Relaxed structures from a DFT study of Ti on Hf's site next to interstitial H in HfO2 (P21/c)

They can include metastable forms, forms that only their symmetry keeps from distorting, and reference structures, such as a clean host or a free molecule. Many lattices were held, and may come from another functional. Learned potentials proposed many of the starting structures, and made any amorphous part.

A supercell with the defect (1 H, 47 Hf, 96 O and 1 Ti atoms, net moment 1 μB), relaxed in HSE06:
145
Lattice="-4.2489 10.3633 -5.2169 4.2489 10.3633 5.2169 11.0918 -5.1816 -5.2374" pbc="T T T"
Hf 7.737 5.4 -8.925
O 6.169 6.515 -7.954
O 6.652 3.85 -7.729
O 6.651 9.026 -7.746
O 8.486 6.05 -7.051
O 8.476 0.87 -7.041
O 3.347 6.043 -6.965
O 8.48 11.23 -7.037
Hf 5.091 4.973 -6.74
Hf 5.087 10.135 -6.741
Hf 7.302 2.381 -6.316
Hf 2.201 7.6 -6.343
Hf 7.303 7.562 -6.312
O 9.015 -1.719 -6.025
O 3.914 3.45 -6.037
O 9.024 3.46 -6.038
O -1.193 8.637 -6.025
O 3.951 8.614 -5.999
O 9.043 8.633 -6.048
O 10.858 6.433 -5.356
O 10.855 11.619 -5.351
O 10.854 -3.926 -5.346
O 10.841 1.25 -5.341
O 5.736 1.265 -5.343
O 0.688 6.428 -5.327
O 5.757 6.441 -5.348
O 0.63 11.618 -5.344
O 5.733 11.627 -5.341
O 6.286 9.129 -5.161
O 6.216 3.932 -5.118
O 1.119 9.099 -5.11
O 8.046 1.72 -4.429
O 8.062 6.904 -4.435
O -2.173 12.083 -4.424
O 2.938 12.086 -4.429
O 8.044 12.093 -4.425
O 2.88 7.059 -4.272
Hf 4.65 2.814 -4.152
Ti 4.791 8.036 -4.191
Hf 9.769 7.991 -4.157
Hf 9.765 -2.376 -4.146
Hf 9.754 2.815 -4.141
Hf -0.469 7.988 -4.14
Hf -0.455 13.175 -4.149
Hf 4.656 13.17 -4.145
Hf 9.758 13.175 -4.148
H 2.637 7.869 -3.766
Hf 6.877 0.221 -3.704
Hf 11.98 0.212 -3.705
Hf 1.703 5.332 -3.663
Hf 6.853 5.431 -3.707
Hf 11.983 5.395 -3.707
Hf 1.783 10.584 -3.696
Hf 6.868 10.567 -3.711
Hf 11.985 10.575 -3.713
Hf 6.87 15.757 -3.693
O 3.481 4.372 -3.467
O 8.583 -0.879 -3.41
O 8.579 4.315 -3.424
O 3.451 9.43 -3.406
O -1.634 9.488 -3.416
O 8.608 9.504 -3.434
O 3.484 14.68 -3.417
O 8.591 14.689 -3.414
O 5.306 1.337 -2.737
O 10.419 1.337 -2.732
O 0.174 6.51 -2.723
O 5.314 6.545 -2.726
O 10.424 6.518 -2.74
O 0.2 11.696 -2.732
O 5.304 11.697 -2.737
O 10.425 11.702 -2.74
O 5.313 16.891 -2.733
O 5.789 -1.332 -2.505
O 10.895 3.849 -2.508
O 0.676 3.853 -2.505
O 5.768 3.852 -2.514
O 0.677 9.013 -2.5
O 5.814 9.047 -2.52
O 10.907 9.028 -2.51
O 0.675 14.209 -2.507
O 5.787 14.212 -2.497
O 2.497 0.862 -1.812
O 7.608 0.861 -1.81
O 2.47 6.036 -1.798
O 7.619 6.06 -1.822
O 12.732 6.059 -1.824
O 2.513 11.236 -1.823
O 7.616 11.23 -1.816
O 2.513 16.422 -1.816
Hf 4.22 10.116 -1.56
Hf 4.214 -0.208 -1.537
Hf -0.911 4.965 -1.517
Hf 4.224 4.998 -1.549
Hf 9.324 4.969 -1.544
Hf -0.895 10.147 -1.53
Hf 9.333 10.149 -1.544
Hf -0.893 15.326 -1.53
Hf 4.224 15.33 -1.533
Hf 1.335 2.372 -1.079
Hf 6.439 2.38 -1.099
Hf 11.553 2.373 -1.095
Hf 1.31 7.551 -1.059
Hf 6.429 7.563 -1.118
Hf 11.548 7.555 -1.094
Hf 1.325 12.733 -1.097
Hf 6.441 12.726 -1.096
Hf 1.326 17.918 -1.088
O 3.057 3.459 -0.833
O 8.157 3.463 -0.814
O 13.27 3.466 -0.815
O 3.03 8.638 -0.793
O 8.163 8.64 -0.826
O 3.042 13.825 -0.812
O 4.867 6.442 -0.122
O 9.987 6.438 -0.127
O 4.874 11.605 -0.125
O 0.24 3.923 0.105
O 5.357 3.932 0.099
O 10.467 3.933 0.109
O 0.233 9.104 0.119
O 5.351 9.1 0.097
O 10.464 9.112 0.101
O 0.251 14.288 0.11
O 5.34 14.272 0.111
O 0.243 19.468 0.113
O 2.062 6.903 0.813
O 7.18 6.903 0.783
O 12.288 6.903 0.806
O 2.067 12.072 0.789
O 7.173 12.098 0.805
O 2.08 17.252 0.791
Hf 3.784 7.989 1.079
Hf 8.89 7.987 1.055
Hf 3.772 13.149 1.067
Hf 6.014 5.401 1.514
Hf 6.003 10.577 1.512
O 2.615 4.313 1.796
O 2.611 9.493 1.813
O 7.73 9.5 1.791
O 2.613 14.664 1.811
O 4.449 6.517 2.492
O 4.444 11.703 2.494
O 4.923 9.031 2.716
Hf 3.354 10.147 3.693
